Relaxed structures: Pnnm FeAs2(010) on P63mc CdS(10-10)

7 cells of FeAs2(010) on 4 of CdS(10-10), with [102] along [1-21-3]; the film is strained by +4.5% and +2.2% in the plane and −0.9% along its normal. The learned potential PET-MAD placed the film on the substrate, for up to three pairs of terminations. DFT then relaxed up to 6 Å on each side of the interface, with the rest of the substrate held and the rest of the film rigid, and the same atoms of each slab alone.

The interface (112 As, 48 Cd, 56 Fe and 48 S atoms), relaxed in r2SCAN+rVV10:
264
Lattice="4.1492 6.7608 0 -12.4477 6.7608 0 0 0 57.6" pbc="T T F"
S -6.224 4.019 7.123
S -2.075 4.019 7.123
S 2.075 4.019 7.123
S -6.224 10.78 7.123
Cd -10.37 6.305 7.875
Cd -6.221 6.305 7.875
Cd -2.071 6.305 7.875
Cd 2.078 6.305 7.875
Cd -4.149 3.365 8.364
Cd 0 3.365 8.364
Cd -8.298 10.125 8.364
Cd -4.149 10.125 8.364
S 0.002 0.775 8.512
S -8.297 7.536 8.512
S -4.147 7.536 8.512
S 0.002 7.536 8.512
S -4.149 4.176 10.829
S 0 4.176 10.829
S -8.298 10.937 10.829
S -4.149 10.937 10.829
Cd -8.298 6.713 10.931
Cd -4.149 6.713 10.931
Cd 0 6.713 10.931
Cd -8.298 13.474 10.931
Cd -6.224 3.383 12.055
Cd -2.075 3.383 12.055
Cd 2.075 3.383 12.055
S -10.373 7.603 12.055
S -6.224 7.603 12.055
S -2.075 7.603 12.055
S 2.075 7.603 12.055
Cd -6.224 10.144 12.055
S -6.224 4.223 14.451
S -2.075 4.223 14.451
S 2.075 4.223 14.451
Cd -10.373 6.763 14.451
Cd -6.224 6.763 14.451
Cd -2.075 6.763 14.451
Cd 2.075 6.763 14.451
S -6.224 10.983 14.451
S 0 0.842 15.649
Cd -4.149 3.383 15.649
Cd 0 3.383 15.649
S -8.299 7.603 15.649
S -4.149 7.603 15.649
S 0 7.603 15.649
Cd -8.299 10.144 15.649
Cd -4.149 10.144 15.649
Cd 0 0.003 18.044
S -4.149 4.223 18.044
S 0 4.223 18.044
Cd -8.299 6.763 18.044
Cd -4.149 6.763 18.044
Cd 0 6.763 18.044
S -8.299 10.983 18.044
S -4.149 10.983 18.044
Cd -6.224 3.383 19.242
Cd -2.075 3.383 19.242
Cd 2.075 3.383 19.242
S -10.373 7.603 19.242
S -6.224 7.603 19.242
S -2.075 7.603 19.242
S 2.075 7.603 19.242
Cd -6.224 10.144 19.242
S -6.224 4.223 21.638
S -2.075 4.223 21.638
S 2.075 4.223 21.638
Cd -10.373 6.763 21.638
Cd -6.224 6.763 21.638
Cd -2.075 6.763 21.638
Cd 2.075 6.763 21.638
S -6.224 10.983 21.638
Cd 0.014 3.318 22.747
Cd -8.274 10.024 22.747
Cd -4.165 3.36 22.771
S -4.147 7.595 22.818
Cd -4.162 10.129 22.757
S -0.011 0.798 22.882
S -0.004 7.585 22.873
S -8.289 7.518 22.993
S -4.274 11.153 25.004
S -4.394 4.231 25.144
S 0.144 4.234 25.117
S -8.246 10.845 25.13
Cd -4.404 6.797 25.195
Cd 0.061 6.743 25.274
Cd -8.356 13.338 25.259
Cd -8.179 6.89 25.631
Cd -2.1 3.624 25.982
Cd -2.356 9.995 26.119
Cd -10.306 9.887 26.242
S 2.081 7.83 26.333
S -2.167 7.379 26.376
S -10.624 7.386 26.691
Cd -6.174 10.475 26.676
S -5.949 7.872 26.796
As 2.89 4.942 28.416
As -8.329 5.965 28.363
As -2.404 4.194 28.5
As -8.819 8.942 28.516
As -3.591 9.988 28.455
As -2.901 7.08 28.645
As 1.98 7.86 28.713
Fe -10.209 7.142 29.173
Fe -4.903 8.132 29.171
Fe 1.647 3.176 29.346
Fe -4.278 5.351 29.319
Fe -5.504 11.007 29.297
Fe -3.808 2.669 29.381
Fe 1.07 5.835 29.361
As 0.159 1.47 29.908
As -7.481 12.125 29.916
As -0.418 4.31 30.041
As -6.369 6.359 29.963
As -0.796 7.368 29.958
As -6.892 9.259 30.034
As -5.794 3.559 30.051
As -9.31 7.304 31.321
As -3.977 8.311 31.345
As -2.839 2.527 31.414
As -3.382 5.425 31.403
As 1.94 6.26 31.388
As -9.892 10.15 31.391
As -4.592 11.193 31.391
Fe -0.845 1.313 32.09
Fe -7.327 6.189 32.149
Fe -1.97 7.159 32.123
Fe -8.5 11.952 32.129
Fe -1.399 4.231 32.167
Fe -7.89 9.057 32.163
Fe -2.591 10.066 32.168
As -11.262 6.961 32.919
As -5.924 7.934 32.947
As 0.569 3.077 32.955
As -5.355 5.055 32.967
As -0.014 5.989 32.967
As -0.62 8.912 32.978
As -6.521 10.831 32.971
As -1.766 1.166 34.294
As -2.359 4.064 34.294
As 2.976 5.03 34.294
As -8.287 5.995 34.294
As -2.952 6.961 34.294
As -8.879 8.893 34.294
As -3.545 9.859 34.294
Fe -3.761 2.316 35.098
Fe 1.574 3.282 35.098
Fe -4.354 5.214 35.098
Fe 0.981 6.179 35.098
Fe -10.281 7.145 35.098
Fe -4.947 8.111 35.098
Fe -5.539 11.008 35.098
As 0.168 1.521 35.898
As -5.76 3.452 35.898
As -0.425 4.418 35.898
As -6.352 6.35 35.898
As -1.018 7.316 35.898
As -6.945 9.247 35.898
As -7.538 12.145 35.898
As -2.792 2.486 37.245
As -3.385 5.383 37.245
As 1.95 6.349 37.245
As -9.312 7.315 37.245
As -3.978 8.281 37.245
As -9.905 10.213 37.245
As -4.57 11.178 37.245
Fe -0.799 1.347 38.048
Fe -1.392 4.244 38.048
Fe -7.319 6.176 38.048
Fe -1.985 7.141 38.048
Fe -7.912 9.073 38.048
Fe -2.577 10.039 38.048
Fe -8.505 11.971 38.048
As 0.606 3.103 38.85
As -5.321 5.035 38.85
As 0.013 6 38.85
As -11.249 6.966 38.85
As -5.914 7.932 38.85
As -0.579 8.898 38.85
As -6.507 10.83 38.85
As -1.766 1.166 40.196
As -2.359 4.064 40.196
As 2.976 5.03 40.196
As -8.287 5.995 40.196
As -2.952 6.961 40.196
As -8.879 8.893 40.196
As -3.545 9.859 40.196
Fe -3.761 2.316 40.999
Fe 1.574 3.282 40.999
Fe -4.354 5.214 40.999
Fe 0.981 6.179 40.999
Fe -10.281 7.145 40.999
Fe -4.947 8.111 40.999
Fe -5.539 11.008 40.999
As 0.168 1.521 41.799
As -5.76 3.452 41.799
As -0.425 4.418 41.799
As -6.352 6.35 41.799
As -1.018 7.316 41.799
As -6.945 9.247 41.799
As -7.538 12.145 41.799
As -2.792 2.486 43.146
As -3.385 5.383 43.146
As 1.95 6.349 43.146
As -9.312 7.315 43.146
As -3.978 8.281 43.146
As -9.905 10.213 43.146
As -4.57 11.178 43.146
Fe -0.799 1.347 43.949
Fe -1.392 4.244 43.949
Fe -7.319 6.176 43.949
Fe -1.985 7.141 43.949
Fe -7.912 9.073 43.949
Fe -2.577 10.039 43.949
Fe -8.505 11.971 43.949
As 0.606 3.103 44.751
As -5.321 5.035 44.751
As 0.013 6 44.751
As -11.249 6.966 44.751
As -5.914 7.932 44.751
As -0.579 8.898 44.751
As -6.507 10.83 44.751
As -1.792 1.169 46.076
As -2.385 4.066 46.076
As 2.95 5.032 46.076
As -8.312 5.998 46.076
As -2.978 6.964 46.076
As -8.905 8.895 46.076
As -3.57 9.861 46.076
Fe -3.761 2.312 46.883
Fe 1.574 3.278 46.883
Fe -4.354 5.209 46.883
Fe 0.981 6.175 46.883
Fe -10.281 7.141 46.883
Fe -4.947 8.107 46.883
Fe -5.539 11.004 46.883
As 0.173 1.518 47.635
As -5.755 3.449 47.635
As -0.42 4.415 47.635
As -6.347 6.347 47.635
As -1.013 7.313 47.635
As -6.94 9.244 47.635
As -7.533 12.142 47.635
As -2.766 2.494 49.037
As -3.358 5.392 49.037
As 1.976 6.358 49.037
As -9.286 7.324 49.037
As -3.951 8.289 49.037
As -9.879 10.221 49.037
As -4.544 11.187 49.037
Fe -0.731 1.359 49.703
Fe -1.324 4.256 49.703
Fe -7.251 6.188 49.703
Fe -1.916 7.154 49.703
Fe -7.844 9.085 49.703
Fe -2.509 10.051 49.703
Fe -8.437 11.983 49.703
As 0.546 3.121 50.558
As -5.382 5.053 50.558
As -0.047 6.019 50.558
As -11.309 6.984 50.558
As -5.975 7.95 50.558
As -0.64 8.916 50.558
As -6.567 10.848 50.558

The strained slab of Pnnm FeAs2(010) alone (112 As and 56 Fe atoms), relaxed in r2SCAN+rVV10:
168
Lattice="4.1492 6.7608 0 -12.4477 6.7608 0 0 0 35.84" pbc="T T F"
As -1.919 1.167 6.774
As -2.511 4.065 6.774
As 2.823 5.03 6.774
As -8.439 5.996 6.774
As -3.104 6.962 6.774
As -9.032 8.894 6.774
As -3.697 9.86 6.774
Fe -3.768 2.304 7.735
Fe 1.567 3.27 7.735
Fe -4.361 5.202 7.735
Fe 0.974 6.168 7.735
Fe -10.288 7.134 7.735
Fe -4.954 8.1 7.735
Fe -5.546 10.997 7.735
As 0.085 1.504 8.346
As -5.842 3.435 8.346
As -0.508 4.401 8.346
As -6.435 6.333 8.346
As -1.1 7.299 8.346
As -7.028 9.23 8.346
As -7.621 12.128 8.346
As -2.841 2.47 9.769
As -3.434 5.368 9.769
As 1.901 6.334 9.769
As -9.361 7.3 9.769
As -4.027 8.265 9.769
As -9.954 10.197 9.769
As -4.619 11.163 9.769
Fe -0.854 1.336 10.54
Fe -1.447 4.234 10.54
Fe -7.374 6.165 10.54
Fe -2.039 7.131 10.54
Fe -7.967 9.063 10.54
Fe -2.632 10.029 10.54
Fe -8.56 11.96 10.54
As 0.537 3.096 11.347
As -5.39 5.028 11.347
As -0.056 5.994 11.347
As -11.318 6.96 11.347
As -5.983 7.925 11.347
As -0.648 8.891 11.347
As -6.576 10.823 11.347
As -1.813 1.16 12.691
As -2.406 4.058 12.691
As 2.929 5.023 12.691
As -8.333 5.989 12.691
As -2.998 6.955 12.691
As -8.926 8.887 12.691
As -3.591 9.853 12.691
Fe -3.808 2.31 13.494
Fe 1.527 3.276 13.494
Fe -4.4 5.207 13.494
Fe 0.934 6.173 13.494
Fe -10.328 7.139 13.494
Fe -4.993 8.105 13.494
Fe -5.586 11.002 13.494
As 0.121 1.515 14.294
As -5.806 3.446 14.294
As -0.472 4.412 14.294
As -6.399 6.344 14.294
As -1.064 7.31 14.294
As -6.992 9.241 14.294
As -7.585 12.139 14.294
As -2.839 2.48 15.641
As -3.431 5.377 15.641
As 1.903 6.343 15.641
As -9.359 7.309 15.641
As -4.024 8.275 15.641
As -9.952 10.207 15.641
As -4.617 11.172 15.641
Fe -0.846 1.34 16.444
Fe -1.438 4.238 16.444
Fe -7.366 6.17 16.444
Fe -2.031 7.135 16.444
Fe -7.959 9.067 16.444
Fe -2.624 10.033 16.444
Fe -8.552 11.965 16.444
As 0.56 3.097 17.246
As -5.368 5.029 17.246
As -0.033 5.994 17.246
As -11.295 6.96 17.246
As -5.961 7.926 17.246
As -0.626 8.892 17.246
As -6.553 10.823 17.246
As -1.813 1.16 18.592
As -2.406 4.058 18.592
As 2.929 5.023 18.592
As -8.333 5.989 18.592
As -2.998 6.955 18.592
As -8.926 8.887 18.592
As -3.591 9.853 18.592
Fe -3.808 2.31 19.395
Fe 1.527 3.276 19.395
Fe -4.4 5.207 19.395
Fe 0.934 6.173 19.395
Fe -10.328 7.139 19.395
Fe -4.993 8.105 19.395
Fe -5.586 11.002 19.395
As 0.121 1.515 20.195
As -5.806 3.446 20.195
As -0.472 4.412 20.195
As -6.399 6.344 20.195
As -1.064 7.31 20.195
As -6.992 9.241 20.195
As -7.585 12.139 20.195
As -2.839 2.48 21.542
As -3.431 5.377 21.542
As 1.903 6.343 21.542
As -9.359 7.309 21.542
As -4.024 8.275 21.542
As -9.952 10.207 21.542
As -4.617 11.172 21.542
Fe -0.846 1.34 22.345
Fe -1.438 4.238 22.345
Fe -7.366 6.17 22.345
Fe -2.031 7.135 22.345
Fe -7.959 9.067 22.345
Fe -2.624 10.033 22.345
Fe -8.552 11.965 22.345
As 0.56 3.097 23.147
As -5.368 5.029 23.147
As -0.033 5.994 23.147
As -11.295 6.96 23.147
As -5.961 7.926 23.147
As -0.626 8.892 23.147
As -6.553 10.823 23.147
As -1.839 1.163 24.472
As -2.431 4.06 24.472
As 2.903 5.026 24.472
As -8.359 5.992 24.472
As -3.024 6.957 24.472
As -8.952 8.889 24.472
As -3.617 9.855 24.472
Fe -3.808 2.306 25.279
Fe 1.527 3.272 25.279
Fe -4.401 5.203 25.279
Fe 0.934 6.169 25.279
Fe -10.328 7.135 25.279
Fe -4.993 8.101 25.279
Fe -5.586 10.998 25.279
As 0.126 1.512 26.032
As -5.801 3.443 26.032
As -0.467 4.409 26.032
As -6.394 6.341 26.032
As -1.059 7.307 26.032
As -6.987 9.238 26.032
As -7.58 12.136 26.032
As -2.812 2.488 27.433
As -3.405 5.386 27.433
As 1.93 6.352 27.433
As -9.333 7.317 27.433
As -3.998 8.283 27.433
As -9.925 10.215 27.433
As -4.591 11.181 27.433
Fe -0.777 1.353 28.099
Fe -1.37 4.25 28.099
Fe -7.298 6.182 28.099
Fe -1.963 7.147 28.099
Fe -7.89 9.079 28.099
Fe -2.556 10.045 28.099
Fe -8.483 11.977 28.099
As 0.499 3.115 28.954
As -5.428 5.047 28.954
As -0.094 6.013 28.954
As -11.356 6.978 28.954
As -6.021 7.944 28.954
As -0.686 8.91 28.954
As -6.614 10.842 28.954
